Relaxed surfaces of CsRbWMo2Tc3Sb3Se3 (P21/m)

Miller indices refer to the conventional cell with roughly a = 9.6 Å, b = 4.5 Å, c = 17.0 Å, beta = 89.3°. A slab's termination, or an adsorbate's site, needn't be the most stable one. Unless it was free, the lattice is the bulk crystal's, which may come from another functional.

A (001) slab (2 Cs, 4 Mo, 2 Rb, 6 Sb, 6 Se, 6 Tc and 2 W atoms), relaxed in r2SCAN+rVV10:
28
Lattice="4.4872 0 0 0 9.6406 0 0 0 31.104" pbc="T T F"
Se 3.365 1.234 8.182
Se 1.122 4.233 8.649
Rb 3.365 7.223 8.567
Mo 1.122 1.771 9.577
W 3.365 3.293 9.836
Se 1.122 8.999 10.585
Mo 3.365 0.847 10.799
Tc 1.122 3.854 11.203
Sb 3.365 5.503 11.635
Tc 1.122 1.38 12.163
Tc 3.365 2.923 12.43
Sb 3.365 0.509 13.618
Sb 1.122 3.456 13.913
Cs 1.122 7.196 14.155
Cs 3.365 2.445 16.949
Sb 3.365 6.185 17.191
Sb 1.122 9.131 17.486
Tc 1.122 6.718 18.674
Tc 3.365 8.261 18.941
Sb 1.122 4.137 19.469
Tc 3.365 5.787 19.901
Mo 1.122 8.793 20.305
Se 3.365 0.642 20.519
W 1.122 6.348 21.268
Mo 3.365 7.869 21.527
Rb 1.122 2.418 22.537
Se 3.365 5.408 22.455
Se 1.122 8.406 22.922

A (20-1) slab (6 Cs, 12 Mo, 6 Rb, 18 Sb, 18 Se, 18 Tc and 6 W atoms), relaxed in r2SCAN+rVV10 with the first 50 atoms held:
84
Lattice="4.4872 0 0 0 35.3713 0 0 0 33.3381" pbc="T T F"
Se 1.122 21.242 12.814
Sb 3.365 32.069 12.902
Tc 1.122 30.492 12.995
Sb 3.365 18.014 13.068
Mo 3.365 27.442 13.309
Se 1.122 5.41 13.405
Se 1.122 25.927 13.429
Sb 3.365 2.223 13.805
Cs 3.365 14.271 14
Mo 3.365 20.624 14.17
Tc 1.122 19.163 14.308
Tc 3.365 29.808 14.406
Mo 1.122 28.346 14.545
Cs 1.122 34.7 14.714
Sb 1.122 11.377 14.909
Se 3.365 8.189 15.31
Se 3.365 23.044 15.285
Mo 1.122 21.529 15.406
Sb 1.122 30.957 15.646
Tc 3.365 18.479 15.719
Sb 1.122 16.901 15.812
Se 3.365 27.729 15.9
Rb 3.365 4.799 16.333
Tc 3.365 10.531 16.389
W 1.122 9.056 16.542
W 3.365 20.867 16.796
Tc 1.122 19.392 16.949
Rb 1.122 25.124 17.005
Se 1.122 2.194 17.438
Sb 3.365 13.021 17.526
Tc 1.122 11.444 17.619
Sb 3.365 34.337 17.692
Mo 3.365 8.394 17.932
Se 1.122 21.734 18.028
Se 1.122 6.879 18.053
Sb 3.365 18.546 18.429
Cs 3.365 30.594 18.624
Mo 3.365 1.577 18.793
Tc 1.122 0.115 18.932
Tc 3.365 10.76 19.03
Mo 1.122 9.298 19.168
Cs 1.122 15.652 19.338
Sb 1.122 27.7 19.533
Se 3.365 3.996 19.909
Se 3.365 24.512 19.934
Mo 1.122 2.481 20.029
Sb 1.122 11.909 20.27
Tc 3.365 34.802 20.343
Sb 1.122 33.225 20.436
Se 3.365 8.681 20.524
Se 1.122 4.944 8.23
Sb 3.365 1.772 8.381
Cs 3.365 33.391 9.367
Mo 3.365 4.334 9.537
Tc 1.122 2.853 9.67
Sb 1.122 30.394 10.269
Se 3.365 6.741 10.703
Se 3.365 27.22 10.716
Mo 1.122 5.213 10.785
Tc 3.365 2.172 11.078
Sb 1.122 0.581 11.163
Tc 3.365 29.574 11.761
Rb 3.365 23.835 11.923
W 1.122 28.101 11.914
W 3.365 4.543 12.171
Tc 1.122 3.066 12.318
Rb 1.122 8.62 12.573
Rb 3.365 21.303 20.766
Tc 3.365 26.857 21.02
W 1.122 25.38 21.167
W 3.365 1.822 21.424
Rb 1.122 6.087 21.415
Tc 1.122 0.348 21.577
Sb 3.365 29.341 22.175
Tc 1.122 27.75 22.26
Se 1.122 2.703 22.622
Se 1.122 23.182 22.635
Mo 3.365 24.71 22.553
Sb 3.365 34.9 23.069
Tc 3.365 27.07 23.668
Mo 1.122 25.589 23.801
Cs 1.122 31.903 23.972
Sb 1.122 28.151 24.957
Se 3.365 24.979 25.108
